Relaxed structures from a DFT study of SiCl2 adsorbed on α-cristobalite SiO2(101) with 2.4 OSiMe3 and 2.4 OH per nm²

They can include metastable forms and reference structures, such as a clean host or a free molecule. Learned potentials proposed many of the starting structures, and made any amorphous part.

A slab (C12H48O64Si36), relaxed in r2SCAN+rVV10 with the first 40 atoms held:
160
Lattice="12.8567 0 0 -2.0524 12.6918 0 0 0 29" pbc="T T F"
H 7.08 2.814 5
H 3.353 5.987 5
H -0.375 9.16 5
H 8.755 12.333 5
H 1.73 0.184 5.474
H 10.859 3.357 5.474
H 7.132 6.53 5.474
H 3.405 9.703 5.474
O 5.86 1.102 6.332
O 2.133 4.275 6.332
O 11.262 7.448 6.332
O 7.535 10.621 6.332
Si 6.589 2.542 6.355
Si 2.862 5.715 6.355
Si -0.866 8.888 6.355
Si 8.264 12.061 6.355
Si 2.254 0.294 6.843
O 9.267 0.518 6.773
Si 11.383 3.467 6.843
O 5.539 3.691 6.773
Si 7.656 6.64 6.843
O 1.812 6.864 6.773
Si 3.929 9.813 6.843
O 10.941 10.037 6.773
O 0 2.816 6.898
O 9.129 5.989 6.898
O 5.402 9.162 6.898
O 1.675 12.335 6.898
Si 5.232 0.017 7.345
O 2.383 1.84 7.29
Si 1.505 3.19 7.345
O 11.512 5.013 7.29
Si 10.634 6.363 7.345
O 7.785 8.186 7.29
Si 6.907 9.536 7.345
O 4.058 11.358 7.29
O 7.806 2.577 7.414
O 4.078 5.75 7.414
O 0.351 8.923 7.414
O 9.48 12.096 7.414
Si 9.104 1.722 7.838
Si 5.376 4.891 7.847
Si 1.648 8.069 7.836
O 10.41 2.671 7.866
O 6.682 5.844 7.866
O 2.957 9.015 7.866
Si 10.778 11.235 7.854
O -0.774 12.19 7.865
O 5.284 0.63 8.839
O 10.676 6.991 8.833
O 6.947 10.155 8.841
O 1.519 3.801 8.851
O 8.884 1.128 9.318
O 5.177 4.296 9.333
O 1.414 7.489 9.318
O 10.587 10.641 9.345
O 5.897 8.215 10.245
O 2.118 11.399 10.23
Si 4.839 0.177 10.322
O 0.479 1.886 10.293
O 9.616 5.067 10.25
Si 10.258 6.55 10.326
Si 6.517 9.705 10.331
Si 1.121 3.366 10.358
O 3.636 6.943 10.621
O 11.086 0.584 10.681
O 7.37 3.779 10.731
Si 9.585 1.162 10.769
Si 5.856 4.327 10.8
Si 2.139 7.524 10.756
O -0.112 10.096 10.79
Si -1.618 10.674 10.828
O 3.732 1.206 10.886
O 9.152 7.571 10.906
O 5.394 10.711 10.914
O 0.021 4.369 10.998
O 6.104 0.212 11.322
Si 12.55 0.887 11.299
O 2.414 3.418 11.324
Si 8.861 4.071 11.283
O 11.547 6.598 11.293
Si 5.095 7.232 11.252
O 7.776 9.762 11.334
Si 1.391 10.418 11.299
O 9.658 2.668 11.363
O 5.892 5.835 11.393
O 2.207 9.023 11.37
O -1.55 12.187 11.402
O 8.713 0.228 11.744
O 1.299 6.579 11.745
Si 3.641 2.503 11.847
O 5 3.376 11.778
O 10.347 9.76 11.815
Si 5.312 12.035 11.843
Si -0.071 5.733 11.867
Si 9.005 8.863 11.876
O 4.998 7.856 12.744
O 12.475 1.492 12.803
O 8.876 4.677 12.788
O 1.436 11.057 12.79
H 12.094 2.367 12.923
H 8.511 5.555 12.933
H 4.627 8.738 12.852
H 1.088 11.945 12.918
H -0.059 8.483 13.317
O 3.402 1.992 13.352
O -0.276 5.424 13.433
O 8.72 8.345 13.362
O 5.138 11.614 13.385
H 7.709 2.037 13.719
H 11.169 8.178 13.905
H 6.001 1.664 13.958
H 3.997 4.944 14.181
C -0.636 8.152 14.186
H 2.351 6.942 14.318
H 9.879 0.065 14.377
C 6.991 1.585 14.409
H 1.003 3.683 14.379
H 6.303 9.732 14.535
H 5.335 3.921 14.697
Si -0.054 6.471 14.723
Si 5.402 12.509 14.772
Si 3.223 2.674 14.863
C 4.301 4.196 14.916
H 7.477 5.919 14.965
H 5.803 8.112 15.008
Si 8.265 8.261 14.953
H -0.474 8.895 14.97
H 0.862 2.071 15.078
C 1.418 3.01 15.13
H 9.234 5.972 15.167
C 1.745 6.624 15.17
C 6.536 8.897 15.196
C 7.207 12.461 15.228
H 7.001 2.19 15.32
C 8.3 6.465 15.436
H 9.695 10.218 15.496
H 2.16 5.696 15.558
H 7.536 11.478 15.563
H 3.298 11.662 15.738
H 11.114 5.02 15.808
H 4.28 4.672 15.899
H 1.849 7.385 15.95
H 3.273 0.47 15.979
H 9.457 0.479 16.037
C 9.456 9.267 15.977
H 4.842 1.266 16.125
C 3.767 1.432 16.133
H 1.244 3.45 16.115
H 10.395 8.742 16.149
C 4.335 11.719 16.073
C 11.851 5.746 16.157
H 6.42 9.237 16.228
H 4.674 10.701 16.27
H 8.172 6.363 16.517
H 11.322 6.51 16.73
H -0.334 5.225 16.843
H 9.014 9.488 16.952
H 4.358 12.27 17.016
H 3.49 1.784 17.131
